Relaxed structures: Cs2MoOBr5

In Cs2MoOBr5, every Mo atom was replaced by Cr or W. Each began in the structure of Cs2MoOBr5, and the atoms and the lattice relaxed within its symmetry.

Cs2MoOBr5 (I4mm), spin-polarized, relaxed in r2SCAN (VASP):
{"group": "I4mm", "cell": {"a": 7.618, "c": 10.774}, "sites": [["Br", "2a", 0, 0, 0.5151], ["Br", "8c", 0.2375, 0.2375, 0.7502], ["Cs", "4b", 0, 0.5, 0.0003], ["Mo", "2a", 0, 0, 0.7704], ["O", "2a", 0, 0, 0.9263]]}

Cs2MoOBr5 (I4mm), spin-polarized, relaxed in PBEsol (VASP):
{"group": "I4mm", "cell": {"a": 7.481, "c": 10.586}, "sites": [["Br", "2a", 0, 0, 0.5136], ["Br", "8c", 0.2395, 0.2395, 0.7495], ["Cs", "4b", 0, 0.5, 0.5], ["Mo", "2a", 0, 0, 0.7712], ["O", "2a", 0, 0, 0.9304]]}

Cs2CrOBr5 (I4mm), spin-polarized, relaxed in PBEsol (VASP):
{"group": "I4mm", "cell": {"a": 7.369, "c": 10.552}, "sites": [["Br", "2a", 0, 0, 0.5184], ["Br", "8c", 0.2341, 0.2341, 0.7505], ["Cr", "2a", 0, 0, 0.7721], ["Cs", "4b", 0, 0.5, 0.4999], ["O", "2a", 0, 0, 0.921]]}

Cs2WOBr5 (I4mm), relaxed in PBEsol (VASP) (doubtful: a missing or small moment may come from starting with too little spin, or none):
{"group": "I4mm", "cell": {"a": 7.361, "c": 10.784}, "sites": [["Br", "2a", 0, 0, 0.518], ["Br", "8c", 0.2424, 0.2424, 0.7493], ["Cs", "4b", 0, 0.5, 0.4987], ["O", "2a", 0, 0, 0.9299], ["W", "2a", 0, 0, 0.7706]]}
